Relaxed surfaces of Sc4As3Te (Cmmm)

Miller indices refer to the conventional cell with roughly a = 7.9 Å, b = 11.2 Å, c = 3.9 Å. A slab's termination, or an adsorbate's site, needn't be the most stable one. Unless it was free, the lattice is the bulk crystal's, which may come from another functional.

A (010) slab with H added as an adsorbate (12 As, 1 H, 16 Sc and 4 Te atoms), relaxed in RPBE with the first 16 atoms held:
33
Lattice="7.9487 0 0 0 8.0083 0 0 0 23.4557" pbc="T T F"
As 0 2.001 6.238
As 3.974 2.001 6.238
As 0 6.007 6.238
As 3.974 6.007 6.238
Sc 1.987 4.004 6.31
Sc 5.962 4.004 6.31
Sc 1.987 0 6.454
Sc 5.962 0 6.454
As 1.987 0 9.121
As 5.962 0 9.121
Sc 0 1.84 9.121
Sc 3.974 1.84 9.121
Te 1.987 4.004 9.121
Te 5.962 4.004 9.121
Sc 0 6.168 9.121
Sc 3.974 6.168 9.121
As 3.974 1.995 11.85
As 0 1.994 11.879
As 0 6.02 11.916
As 3.974 6.014 11.883
Sc 1.973 7.994 11.922
Sc 5.976 7.994 11.922
Sc 1.97 4.022 12.05
Sc 5.979 4.022 12.05
Sc 3.974 2.143 14.466
Sc 0 2.151 14.511
Sc 3.974 5.825 14.514
Sc 0 5.828 14.742
As 2.014 3.967 14.83
As 5.934 3.967 14.83
Te 2.011 0.02 15.032
Te 5.938 0.02 15.032
H 0 6.052 16.571

A (010) slab with H added as an adsorbate (12 As, 1 H, 16 Sc and 4 Te atoms), relaxed in RPBE with the first 16 atoms held:
33
Lattice="7.9487 0 0 0 8.0083 0 0 0 23.4557" pbc="T T F"
Te 1.987 0 5.867
Te 5.962 0 5.867
As 1.987 4.004 6.08
As 5.962 4.004 6.08
Sc 0 2.17 6.411
Sc 3.974 2.17 6.411
Sc 0 5.838 6.411
Sc 3.974 5.838 6.411
Sc 1.987 4.004 8.913
Sc 5.962 4.004 8.913
As 0 2.002 9.017
As 3.974 2.002 9.017
As 0 6.006 9.017
As 3.974 6.006 9.017
Sc 1.987 0 9.121
Sc 5.962 0 9.121
As 1.987 0 11.822
As 5.962 0 11.802
Te 1.987 4.004 11.84
Te 5.962 4.004 11.801
Sc 0.009 1.852 11.871
Sc 3.965 1.852 11.871
Sc 0.009 6.156 11.871
Sc 3.965 6.156 11.871
Sc 1.987 0 14.514
Sc 5.962 0 14.495
Sc 5.962 4.004 14.641
As 4.001 1.976 14.672
As 7.922 1.976 14.672
As 4.001 6.032 14.672
As 7.922 6.032 14.672
Sc 1.987 4.004 14.947
H 1.987 4.004 16.77

A (010) slab with H added as an adsorbate (12 As, 1 H, 16 Sc and 4 Te atoms), relaxed in RPBE with the first 16 atoms held:
33
Lattice="7.9487 0 0 0 8.0083 0 0 0 23.4557" pbc="T T F"
Te 1.987 0 5.867
Te 5.962 0 5.867
As 1.987 4.004 6.08
As 5.962 4.004 6.08
Sc 0 2.17 6.411
Sc 3.974 2.17 6.411
Sc 0 5.838 6.411
Sc 3.974 5.838 6.411
Sc 1.987 4.004 8.913
Sc 5.962 4.004 8.913
As 0 2.002 9.017
As 3.974 2.002 9.017
As 0 6.006 9.017
As 3.974 6.006 9.017
Sc 1.987 0 9.121
Sc 5.962 0 9.121
As 1.997 0.003 11.812
As 5.952 0.003 11.812
Sc 0 1.803 11.785
Sc 3.974 1.846 11.833
Te 1.975 4.001 11.812
Te 5.973 4.001 11.812
Sc 0 6.191 11.847
Sc 3.974 6.17 11.818
Sc 2.018 0.001 14.457
Sc 5.931 0.001 14.457
Sc 2.085 4.1 14.624
Sc 5.864 4.1 14.624
As 3.974 2.03 14.742
As 0 2.166 14.671
As 0 6.024 14.732
As 3.974 6.074 14.742
H 0 0.809 15.539

A (010) slab with OH added as an adsorbate (12 As, 1 H, 1 O, 16 Sc and 4 Te atoms), relaxed in RPBE with the first 16 atoms held:
34
Lattice="7.9487 0 0 0 8.0083 0 0 0 23.4557" pbc="T T F"
Te 1.987 0 5.867
Te 5.962 0 5.867
As 1.987 4.004 6.08
As 5.962 4.004 6.08
Sc 0 2.17 6.411
Sc 3.974 2.17 6.411
Sc 0 5.838 6.411
Sc 3.974 5.838 6.411
Sc 1.987 4.004 8.913
Sc 5.962 4.004 8.913
As 0 2.002 9.017
As 3.974 2.002 9.017
As 0 6.006 9.017
As 3.974 6.006 9.017
Sc 1.987 0 9.121
Sc 5.962 0 9.121
As 1.985 0 11.815
As 5.96 0 11.798
Te 5.96 4.004 11.792
Sc 0.009 1.854 11.864
Sc 3.962 1.854 11.863
Te 1.986 4.004 11.879
Sc 0.009 6.154 11.864
Sc 3.962 6.155 11.863
Sc 1.984 0 14.496
Sc 5.956 0 14.49
Sc 5.953 4.004 14.616
As 3.998 1.973 14.662
As 7.915 1.974 14.664
As 3.998 6.035 14.662
As 7.915 6.034 14.664
Sc 1.978 4.004 15.146
O 1.971 4.004 17.006
H 1.766 4.004 17.947

A (010) slab with OH added as an adsorbate (12 As, 1 H, 1 O, 16 Sc and 4 Te atoms), relaxed in RPBE with the first 16 atoms held:
34
Lattice="7.9487 0 0 0 8.0083 0 0 0 23.4557" pbc="T T F"
As 0 2.001 6.238
As 3.974 2.001 6.238
As 0 6.007 6.238
As 3.974 6.007 6.238
Sc 1.987 4.004 6.31
Sc 5.962 4.004 6.31
Sc 1.987 0 6.454
Sc 5.962 0 6.454
As 1.987 0 9.121
As 5.962 0 9.121
Sc 0 1.84 9.121
Sc 3.974 1.84 9.121
Te 1.987 4.004 9.121
Te 5.962 4.004 9.121
Sc 0 6.168 9.121
Sc 3.974 6.168 9.121
As 3.976 2.005 11.843
As 0.001 2.002 11.873
As 3.976 6.02 11.878
Sc 1.968 7.993 11.907
Sc 5.983 7.993 11.908
As 0.002 6.032 11.979
Sc 1.952 4.048 12.051
Sc 6.001 4.049 12.052
Sc 3.977 2.152 14.449
Sc 0.003 2.147 14.493
Sc 3.976 5.818 14.5
As 2.026 3.955 14.822
As 5.929 3.956 14.824
Te 2.026 0.029 15.013
Te 5.928 0.029 15.011
Sc 0.003 5.802 15.123
O 7.936 5.824 16.991
H 7.755 5.601 17.91

A (010) slab (12 As, 16 Sc and 4 Te atoms), relaxed in RPBE with the first 16 atoms held:
32
Lattice="7.9487 0 0 0 8.0083 0 0 0 23.4557" pbc="T T F"
Te 1.987 0 5.867
Te 5.962 0 5.867
As 1.987 4.004 6.08
As 5.962 4.004 6.08
Sc 0 2.17 6.411
Sc 3.974 2.17 6.411
Sc 0 5.838 6.411
Sc 3.974 5.838 6.411
Sc 1.987 4.004 8.913
Sc 5.962 4.004 8.913
As 0 2.002 9.017
As 3.974 2.002 9.017
As 0 6.006 9.017
As 3.974 6.006 9.017
Sc 1.987 0 9.121
Sc 5.962 0 9.121
As 1.987 0 11.819
As 5.962 0 11.82
Sc 0 1.838 11.847
Sc 3.975 1.838 11.847
Te 1.988 4.004 11.798
Te 5.961 4.004 11.798
Sc 0 6.17 11.847
Sc 3.975 6.17 11.847
Sc 1.987 0 14.49
Sc 5.962 0 14.49
Sc 1.987 4.004 14.616
Sc 5.961 4.004 14.615
As 0 2.002 14.712
As 3.974 2.002 14.712
As 0 6.006 14.712
As 3.974 6.006 14.712
